Relaxed surfaces of Mo4CdPbB4 (I-42m)

Miller indices refer to the conventional cell with roughly a = 4.4 Å, c = 27.6 Å. A slab's termination, or an adsorbate's site, needn't be the most stable one. Unless it was free, the lattice is the bulk crystal's, which may come from another functional.

A (001) slab (8 B, 2 Cd, 8 Mo and 2 Pb atoms), relaxed in RPBE:
20
Lattice="4.425 0 0 0 4.425 0 0 0 25.9153" pbc="T T F"
Pb 0 0 7.091
Cd 2.213 2.213 7.628
Mo 2.213 0 9.624
Mo 0 2.213 9.624
B 0 0 10.289
B 2.213 2.213 10.336
B 1.099 1.099 11.305
B 3.326 3.326 11.305
Mo 3.32 1.105 12.086
Mo 1.105 3.32 12.086
Mo 1.105 1.105 13.829
Mo 3.32 3.32 13.829
B 3.326 1.099 14.61
B 1.099 3.326 14.61
B 0 0 15.627
B 2.213 2.213 15.58
Mo 2.213 0 16.291
Mo 0 2.213 16.291
Cd 2.213 2.213 18.287
Pb 0 0 18.824

A (001) slab with H added as an adsorbate (16 B, 4 Cd, 1 H, 16 Mo and 4 Pb atoms), relaxed in RPBE with the first 20 atoms held:
41
Lattice="4.425 4.425 0 -4.425 4.425 0 0 0 25.9153" pbc="T T F"
Pb 0 0 5.841
Pb 0 4.425 5.841
Cd -2.213 2.213 6.378
Cd 2.213 2.213 6.378
Mo 0 2.213 8.374
Mo -2.213 4.425 8.374
Mo 2.213 4.425 8.374
Mo 0 6.638 8.374
B 0 0 9.039
B 0 4.425 9.039
B -2.213 2.213 9.086
B 2.213 2.213 9.086
B 1.099 1.099 10.055
B -1.099 3.326 10.055
B 3.326 3.326 10.055
B 1.099 5.524 10.055
Mo -1.105 1.105 10.836
Mo -3.32 3.32 10.836
Mo 1.105 3.32 10.836
Mo -1.105 5.531 10.836
Mo 1.105 1.105 12.579
Mo -1.107 3.317 12.579
Mo 3.321 3.32 12.578
Mo 1.108 5.533 12.579
B -1.101 1.101 13.362
B -3.324 3.324 13.362
B 1.102 3.324 13.354
B -1.101 5.526 13.353
B 2.212 2.213 14.344
B 2.212 6.637 14.336
B 0 0 14.378
B 0 4.425 14.382
Mo 0.015 2.213 15.035
Mo -2.212 4.44 15.033
Mo 2.213 4.409 15.034
Mo -0.017 6.637 15.033
Cd 2.202 6.641 17.022
Cd -2.197 6.634 17.203
Pb -0.004 0.014 17.482
Pb 0.005 4.412 17.495
H 2.175 2.218 18.96

A (001) slab with H added as an adsorbate (16 B, 4 Cd, 1 H, 16 Mo and 4 Pb atoms), relaxed in RPBE with the first 20 atoms held:
41
Lattice="4.425 4.425 0 -4.425 4.425 0 0 0 25.9153" pbc="T T F"
Pb 0 0 5.841
Pb 0 4.425 5.841
Cd -2.213 2.213 6.378
Cd 2.213 2.213 6.378
Mo 0 2.213 8.374
Mo -2.213 4.425 8.374
Mo 2.213 4.425 8.374
Mo 0 6.638 8.374
B 0 0 9.039
B 0 4.425 9.039
B -2.213 2.213 9.086
B 2.213 2.213 9.086
B 1.099 1.099 10.055
B -1.099 3.326 10.055
B 3.326 3.326 10.055
B 1.099 5.524 10.055
Mo -1.105 1.105 10.836
Mo -3.32 3.32 10.836
Mo 1.105 3.32 10.836
Mo -1.105 5.531 10.836
Mo -1.105 3.322 12.583
Mo 3.319 3.319 12.579
Mo -3.32 5.528 12.584
Mo 1.107 5.531 12.579
B -3.322 3.323 13.358
B 1.104 3.325 13.363
B -1.102 5.527 13.357
B 3.322 5.525 13.363
B -2.212 2.212 14.334
B 2.213 2.213 14.334
B 0.004 4.43 14.365
B -0.003 8.845 14.366
Mo 0.002 2.213 15.045
Mo -2.212 4.424 15.042
Mo 2.213 4.426 15.038
Mo 0 6.638 15.033
H 0.013 2.209 16.854
Cd -2.205 6.643 17.049
Cd 2.21 6.631 17.046
Pb -0.009 4.564 17.622
Pb 0.006 8.709 17.624
